Relaxed surfaces of MoRh (Pmma)

Miller indices refer to the conventional cell with roughly a = 4.4 Å, b = 2.7 Å, c = 4.8 Å. A slab's termination, or an adsorbate's site, needn't be the most stable one. Unless it was free, the lattice is the bulk crystal's, which may come from another functional.

A (100) slab with CO added as an adsorbate (1 C, 8 Mo, 1 O and 8 Rh atoms), relaxed in r2SCAN with the first 8 atoms held:
18
Lattice="-5.4681 0 0 -2.734 -4.8072 0 0 0 21.1887" pbc="T T F"
Rh -4.101 -1.575 6.054
Rh -1.367 -1.575 6.054
Mo -5.468 -4.006 6.188
Mo -2.734 -4.006 6.188
Mo -5.468 -0.817 8.153
Mo -2.734 -0.817 8.153
Rh -6.835 -3.255 8.275
Rh -4.101 -3.255 8.275
Rh -4.097 -1.556 10.405
Rh -1.371 -1.556 10.405
Mo -5.468 -3.986 10.528
Mo -2.734 -3.977 10.525
Mo -2.734 -0.792 12.477
Mo -5.468 -0.785 12.55
Rh -6.826 -3.186 12.661
Rh -4.11 -3.186 12.661
C -2.734 -4.152 14.079
O -2.734 -3.67 15.158

A (100) slab with CO added as an adsorbate (1 C, 8 Mo, 1 O and 8 Rh atoms), relaxed in r2SCAN with the first 8 atoms held:
18
Lattice="-5.4681 0 0 -2.734 -4.8072 0 0 0 21.1887" pbc="T T F"
Rh -4.101 -1.575 6.054
Rh -1.367 -1.575 6.054
Mo -5.468 -4.006 6.188
Mo -2.734 -4.006 6.188
Mo -5.468 -0.817 8.153
Mo -2.734 -0.817 8.153
Rh -6.835 -3.255 8.275
Rh -4.101 -3.255 8.275
Rh -4.114 -1.557 10.379
Rh -1.366 -1.545 10.429
Mo -5.452 -3.983 10.539
Mo -2.727 -3.98 10.536
Mo -5.447 -0.788 12.532
Mo -2.689 -0.808 12.545
Rh -6.819 -3.229 12.598
Rh -4.097 -3.17 12.639
C -1.532 -0.162 14.052
O -0.648 -0.083 14.86

A (100) slab with CO added as an adsorbate (1 C, 8 Mo, 1 O and 8 Rh atoms), relaxed in r2SCAN with the first 8 atoms held:
18
Lattice="-5.4681 0 0 -2.734 -4.8072 0 0 0 21.1887" pbc="T T F"
Rh -4.101 -1.575 6.054
Rh -1.367 -1.575 6.054
Mo -5.468 -4.006 6.188
Mo -2.734 -4.006 6.188
Mo -5.468 -0.817 8.153
Mo -2.734 -0.817 8.153
Rh -6.835 -3.255 8.275
Rh -4.101 -3.255 8.275
Rh -4.101 -1.58 10.437
Rh -1.367 -1.559 10.418
Mo -5.478 -3.995 10.517
Mo -2.724 -3.995 10.517
Mo -5.48 -0.779 12.498
Mo -2.722 -0.779 12.498
Rh -6.835 -3.245 12.625
Rh -4.101 -3.147 12.806
C -4.094 -3.251 14.661
O -4.089 -3.34 15.807

A (100) slab (8 Mo and 8 Rh atoms), relaxed in HSE06+D4 with the first 8 atoms held:
16
Lattice="-5.4681 0 0 -2.734 -4.8072 0 0 0 21.1887" pbc="T T F"
Rh -4.101 -1.575 6.054
Rh -1.367 -1.575 6.054
Mo -5.468 -4.006 6.188
Mo -2.734 -4.006 6.188
Mo -5.468 -0.817 8.153
Mo -2.734 -0.817 8.153
Rh -6.835 -3.255 8.275
Rh -4.101 -3.255 8.275
Rh -4.101 -1.553 10.368
Rh -1.367 -1.553 10.368
Mo -5.468 -4.004 10.479
Mo -2.734 -4.004 10.479
Mo -5.468 -0.791 12.395
Mo -2.734 -0.791 12.395
Rh -6.835 -3.218 12.533
Rh -4.101 -3.218 12.533

A (100) slab with CO added as an adsorbate (1 C, 8 Mo, 1 O and 8 Rh atoms), relaxed in HSE06+D4 with the first 8 atoms held:
18
Lattice="-5.4681 0 0 -2.734 -4.8072 0 0 0 21.1887" pbc="T T F"
Rh -4.101 -1.575 6.054
Rh -1.367 -1.575 6.054
Mo -5.468 -4.006 6.188
Mo -2.734 -4.006 6.188
Mo -5.468 -0.817 8.153
Mo -2.734 -0.817 8.153
Rh -6.835 -3.255 8.275
Rh -4.101 -3.255 8.275
Rh -4.11 -1.551 10.328
Rh -1.36 -1.539 10.373
Mo -5.417 -3.984 10.492
Mo -2.762 -3.982 10.487
Mo -5.456 -0.773 12.429
Mo -2.668 -0.816 12.444
Rh -6.824 -3.219 12.497
Rh -4.108 -3.147 12.539
C -1.522 -0.244 13.949
O -0.596 -0.114 14.694

A (100) slab with CO added as an adsorbate (1 C, 8 Mo, 1 O and 8 Rh atoms), relaxed in HSE06+D4 with the first 8 atoms held:
18
Lattice="-5.4681 0 0 -2.734 -4.8072 0 0 0 21.1887" pbc="T T F"
Rh -4.101 -1.575 6.054
Rh -1.367 -1.575 6.054
Mo -5.468 -4.006 6.188
Mo -2.734 -4.006 6.188
Mo -5.468 -0.817 8.153
Mo -2.734 -0.817 8.153
Rh -6.835 -3.255 8.275
Rh -4.101 -3.255 8.275
Rh -4.097 -1.559 10.357
Rh -1.371 -1.559 10.357
Mo -5.468 -3.993 10.475
Mo -2.734 -3.994 10.47
Mo -2.734 -0.785 12.372
Mo -5.468 -0.789 12.454
Rh -6.833 -3.185 12.565
Rh -4.103 -3.185 12.565
C -2.734 -4.155 13.964
O -2.734 -3.672 15.034
